Relaxed structures from a DFT study of In on Si's site at the intrinsic stacking fault on (111) in Si (Fd-3m)

They can include metastable forms, forms that only their symmetry keeps from distorting, and reference structures, such as a clean host or a free molecule. Many lattices were held, and may come from another functional. Learned potentials proposed many of the starting structures, and made any amorphous part.

A periodic cell with the fault and a point defect at one site (1 In and 191 Si atoms, charge -1), relaxed in r2SCAN:
192
Lattice="11.54 -6.6626 0 0 13.3252 0 0 0 25.1684" pbc="T T T"
Si 5.779 -3.336 2.338
Si 9.611 -3.291 2.346
In 0 0.001 2.329
Si 3.884 -0.015 2.346
Si 7.694 0.001 2.335
Si 5.761 3.327 2.338
Si 9.584 3.307 2.346
Si 1.928 3.372 2.346
Si 7.656 6.647 2.346
Si 0 6.674 2.339
Si 3.847 6.663 2.334
Si 1.956 9.97 2.346
Si 7.703 -4.447 3.115
Si 5.8 -1.116 3.114
Si 9.608 -1.082 3.114
Si 3.837 2.216 3.115
Si 7.673 2.2 3.114
Si 5.741 5.546 3.114
Si 1.933 5.581 3.114
Si 0 8.896 3.115
Si 3.867 8.862 3.114
Si 2.049 -1.182 3.17
Si 0 2.367 3.17
Si 9.491 5.48 3.17
Si 7.695 -4.441 5.472
Si 1.956 -1.128 5.497
Si 5.772 -1.113 5.474
Si 9.619 -1.105 5.474
Si 3.845 2.222 5.472
Si 7.689 2.223 5.475
Si 0 2.259 5.497
Si 9.584 5.535 5.497
Si 1.921 5.557 5.475
Si 5.768 5.55 5.474
Si 0 8.886 5.472
Si 3.851 8.885 5.474
Si 9.62 -5.553 6.249
Si 1.92 1.109 6.249
Si 0 11.11 6.249
Si 3.863 -2.228 6.291
Si 7.696 -2.219 6.258
Si 5.769 1.109 6.258
Si 9.614 1.114 6.258
Si 3.844 4.444 6.258
Si 7.678 4.434 6.291
Si 0 4.461 6.291
Si 1.925 7.777 6.258
Si 5.771 7.772 6.257
Si 9.616 -5.55 8.604
Si 3.863 -2.228 8.634
Si 7.696 -2.22 8.612
Si 1.923 1.113 8.604
Si 5.767 1.11 8.613
Si 9.615 1.115 8.613
Si 3.843 4.443 8.613
Si 7.677 4.434 8.634
Si -0.001 4.462 8.634
Si 1.923 7.778 8.613
Si 5.772 7.773 8.612
Si -0.001 11.106 8.604
Si 5.782 -3.336 9.416
Si 9.619 -3.33 9.402
Si 0 0.002 9.395
Si 3.845 0 9.402
Si 7.693 0.002 9.401
Si 1.921 3.333 9.402
Si 5.758 3.327 9.416
Si 9.615 3.335 9.402
Si -0.001 6.678 9.416
Si 3.847 6.665 9.401
Si 7.694 6.663 9.402
Si 1.924 9.998 9.402
Si 5.776 -3.332 11.783
Si 9.616 -3.33 11.773
Si 0 0.002 11.768
Si 3.846 0.003 11.772
Si 7.693 0.002 11.773
Si 1.924 3.333 11.773
Si 5.764 3.33 11.783
Si 9.618 3.334 11.773
Si 0 6.671 11.783
Si 3.847 6.665 11.773
Si 7.694 6.666 11.773
Si 1.922 9.996 11.773
Si 9.617 -5.551 12.566
Si 3.847 -2.219 12.562
Si 7.696 -2.217 12.57
Si 1.922 1.112 12.566
Si 5.769 1.109 12.57
Si 9.614 1.115 12.57
Si 0 4.444 12.562
Si 3.843 4.445 12.57
Si 7.693 4.444 12.562
Si 1.925 7.777 12.57
Si 5.77 7.772 12.57
Si 0 11.108 12.566
Si 9.617 -5.551 14.938
Si 3.844 -2.218 14.931
Si 7.694 -2.218 14.94
Si 1.923 1.112 14.937
Si 5.771 1.111 14.94
Si 9.616 1.112 14.94
Si 0 4.441 14.931
Si 3.846 4.444 14.94
Si 7.696 4.445 14.931
Si 1.925 7.775 14.94
Si 5.769 7.773 14.94
Si 0 11.107 14.937
Si 5.766 -3.327 15.72
Si 9.618 -3.329 15.726
Si 0 0.002 15.73
Si 3.846 0.001 15.726
Si 7.694 0.002 15.731
Si 1.923 3.333 15.726
Si 5.775 3.335 15.721
Si 9.616 3.334 15.726
Si 0 6.66 15.721
Si 3.847 6.664 15.731
Si 7.694 6.663 15.726
Si 1.924 9.997 15.726
Si 5.762 -3.327 18.07
Si 9.616 -3.331 18.078
Si 0 0 18.084
Si 3.847 0.001 18.078
Si 7.693 0 18.084
Si 1.924 3.331 18.078
Si 5.778 3.336 18.07
Si 9.617 3.331 18.078
Si 0 6.654 18.071
Si 3.847 6.663 18.084
Si 7.693 6.663 18.078
Si 1.923 9.994 18.078
Si 7.683 -4.435 18.847
Si 3.857 2.227 18.848
Si 0 8.872 18.848
Si 1.925 -1.111 18.867
Si 5.769 -1.109 18.866
Si 9.617 -1.111 18.867
Si 0 2.223 18.867
Si 7.695 2.222 18.867
Si 1.923 5.551 18.867
Si 5.772 5.553 18.866
Si 9.615 5.552 18.867
Si 3.846 8.885 18.867
Si 7.68 -4.434 21.194
Si 1.923 -1.11 21.22
Si 5.769 -1.109 21.222
Si 9.616 -1.112 21.223
Si 0 2.22 21.22
Si 3.861 2.229 21.194
Si 7.695 2.221 21.223
Si 1.924 5.551 21.223
Si 5.771 5.553 21.222
Si 9.618 5.552 21.22
Si 0 8.867 21.195
Si 3.845 8.883 21.223
Si 9.593 -5.539 21.978
Si 3.846 -2.22 22.009
Si 7.692 -2.222 22.006
Si 1.948 1.124 21.979
Si 5.77 1.113 22.006
Si 9.618 1.109 22.006
Si 0 4.44 22.009
Si 3.849 4.441 22.006
Si 7.694 4.443 22.009
Si 1.922 7.772 22.006
Si 5.771 7.775 22.006
Si 0 11.077 21.979
Si 9.608 -5.547 24.319
Si 1.932 1.115 24.319
Si 0 11.094 24.319
Si 3.848 -2.222 24.366
Si 7.7 -2.224 24.364
Si 5.764 1.107 24.364
Si 9.616 1.117 24.364
Si 0 4.443 24.366
Si 3.841 4.439 24.364
Si 7.692 4.441 24.366
Si 1.923 7.78 24.364
Si 5.776 7.77 24.364
Si 0 0 24.983
Si 5.774 -3.333 25.148
Si 7.693 0 25.145
Si 5.767 3.33 25.149
Si 0 6.666 25.149
Si 3.847 6.663 25.144
Si 9.621 -3.338 25.152
Si 3.839 -0.001 25.152
Si 1.919 3.325 25.152
Si 9.62 3.338 25.152
Si 7.701 6.662 25.152
Si 1.921 10.001 25.152

A periodic cell with the fault and a point defect at one site (1 In and 191 Si atoms, charge -1), relaxed in r2SCAN:
192
Lattice="11.54 -6.6626 0 0 13.3252 0 0 0 25.1684" pbc="T T T"
Si 5.767 -3.329 2.331
Si 9.62 -3.338 2.328
Si 3.839 0.002 2.328
Si 7.693 0.001 2.334
Si 1.921 3.325 2.328
Si 5.773 3.334 2.331
Si 9.621 3.338 2.328
Si 0 6.659 2.331
Si 3.847 6.663 2.334
Si 7.701 6.664 2.328
Si 1.919 10 2.328
Si 0 0 2.493
Si 7.692 -4.441 3.114
Si 5.765 -1.106 3.115
Si 9.616 -1.117 3.116
Si 3.848 2.222 3.114
Si 7.699 2.225 3.116
Si 1.923 5.546 3.115
Si 5.776 5.556 3.116
Si 0 8.882 3.114
Si 3.841 8.887 3.115
Si 1.932 -1.115 3.16
Si 0 2.231 3.16
Si 9.609 5.548 3.16
Si 7.694 -4.441 5.471
Si 1.946 -1.123 5.501
Si 5.77 -1.111 5.473
Si 9.618 -1.108 5.474
Si 0 2.248 5.501
Si 3.846 2.222 5.471
Si 7.691 2.223 5.474
Si 9.594 5.54 5.501
Si 1.921 5.554 5.474
Si 5.77 5.551 5.474
Si 0 8.885 5.471
Si 3.848 8.885 5.473
Si 9.617 -5.552 6.26
Si 3.861 -2.228 6.283
Si 7.695 -2.22 6.257
Si 1.923 1.111 6.26
Si 5.769 1.11 6.257
Si 9.616 1.113 6.257
Si 3.845 4.443 6.257
Si 7.679 4.435 6.283
Si 0 4.458 6.283
Si 1.924 7.775 6.257
Si 5.771 7.773 6.257
Si 0 11.106 6.26
Si 9.614 -5.55 8.612
Si 3.856 -2.225 8.628
Si 7.694 -2.22 8.611
Si 1.924 1.113 8.612
Si 5.768 1.111 8.611
Si 9.616 1.113 8.611
Si 3.845 4.443 8.612
Si 7.683 4.437 8.629
Si -0.001 4.454 8.629
Si 1.923 7.775 8.611
Si 5.77 7.774 8.611
Si -0.001 11.104 8.612
Si 5.777 -3.334 9.411
Si 9.616 -3.329 9.403
Si 0 0.001 9.4
Si 3.847 0.001 9.403
Si 7.693 0.001 9.401
Si 1.923 3.333 9.404
Si 5.762 3.328 9.411
Si 9.615 3.332 9.404
Si -0.001 6.672 9.411
Si 3.846 6.664 9.401
Si 7.692 6.664 9.403
Si 1.924 9.995 9.403
Si 5.773 -3.332 11.779
Si 9.615 -3.33 11.773
Si 0 0.001 11.771
Si 3.846 0.003 11.773
Si 7.693 0.001 11.773
Si 1.924 3.332 11.774
Si 5.766 3.331 11.78
Si 9.617 3.332 11.774
Si 0 6.668 11.78
Si 3.846 6.664 11.773
Si 7.693 6.665 11.773
Si 1.922 9.994 11.773
Si 9.617 -5.551 12.568
Si 3.845 -2.219 12.562
Si 7.694 -2.218 12.57
Si 1.922 1.111 12.568
Si 5.769 1.11 12.57
Si 9.614 1.112 12.57
Si -0.001 4.442 12.562
Si 3.844 4.444 12.57
Si 7.693 4.443 12.562
Si 1.924 7.775 12.57
Si 5.769 7.772 12.57
Si -0.001 11.106 12.568
Si 9.617 -5.552 14.939
Si 3.842 -2.218 14.93
Si 7.693 -2.219 14.94
Si 1.922 1.111 14.939
Si 5.77 1.111 14.94
Si 9.616 1.111 14.94
Si 0 4.438 14.93
Si 3.847 4.443 14.94
Si 7.697 4.445 14.93
Si 1.924 7.774 14.94
Si 5.769 7.774 14.94
Si 0 11.106 14.939
Si 5.763 -3.326 15.718
Si 9.618 -3.33 15.727
Si 0 0.001 15.733
Si 3.846 0 15.727
Si 7.693 0.001 15.731
Si 1.922 3.332 15.727
Si 5.777 3.336 15.718
Si 9.616 3.333 15.727
Si 0 6.656 15.718
Si 3.847 6.664 15.731
Si 7.694 6.663 15.727
Si 1.924 9.996 15.727
Si 5.758 -3.324 18.066
Si 9.616 -3.333 18.08
Si 0 0 18.087
Si 3.845 0.002 18.08
Si 7.693 0.001 18.083
Si 1.924 3.33 18.08
Si 5.782 3.339 18.066
Si 9.619 3.332 18.08
Si 0 6.649 18.066
Si 3.847 6.663 18.083
Si 7.695 6.664 18.08
Si 1.921 9.995 18.08
Si 7.677 -4.432 18.842
Si 3.863 2.231 18.842
Si 0 8.865 18.842
Si 1.924 -1.11 18.875
Si 5.767 -1.108 18.866
Si 9.616 -1.114 18.866
Si 0 2.221 18.874
Si 7.697 2.223 18.866
Si 1.924 5.549 18.866
Si 5.773 5.555 18.866
Si 9.617 5.553 18.874
Si 3.844 8.885 18.866
Si 7.678 -4.433 21.186
Si 1.92 -1.108 21.231
Si 5.769 -1.107 21.222
Si 9.615 -1.113 21.222
Si 0 2.217 21.231
Si 3.863 2.23 21.186
Si 7.697 2.221 21.222
Si 1.925 5.55 21.222
Si 5.772 5.555 21.222
Si 9.621 5.554 21.231
Si 0 8.865 21.187
Si 3.844 8.884 21.222
Si 9.584 -5.533 21.983
Si 3.846 -2.22 22.008
Si 7.689 -2.221 22.005
Si 1.957 1.13 21.983
Si 5.772 1.115 22.005
Si 9.62 1.107 22.005
Si 0 4.44 22.008
Si 3.851 4.441 22.005
Si 7.695 4.443 22.008
Si 1.921 7.77 22.005
Si 5.769 7.778 22.005
Si 0 11.067 21.983
Si 9.49 -5.479 24.309
Si 2.051 1.184 24.309
Si 0 10.958 24.309
Si 3.837 -2.215 24.365
Si 7.673 -2.199 24.365
Si 5.799 1.117 24.365
Si 9.608 1.082 24.365
Si 0 4.43 24.365
Si 7.704 4.448 24.365
Si 3.867 4.464 24.365
Si 1.932 7.745 24.365
Si 5.742 7.78 24.365
Si 5.761 -3.326 25.141
Si 9.584 -3.307 25.135
In 0 0 25.146
Si 3.885 0.017 25.134
Si 7.694 0 25.144
Si 5.78 3.337 25.141
Si 9.612 3.291 25.134
Si 1.957 3.356 25.134
Si 0 6.652 25.141
Si 3.848 6.663 25.144
Si 7.656 6.679 25.135
Si 1.928 9.954 25.134
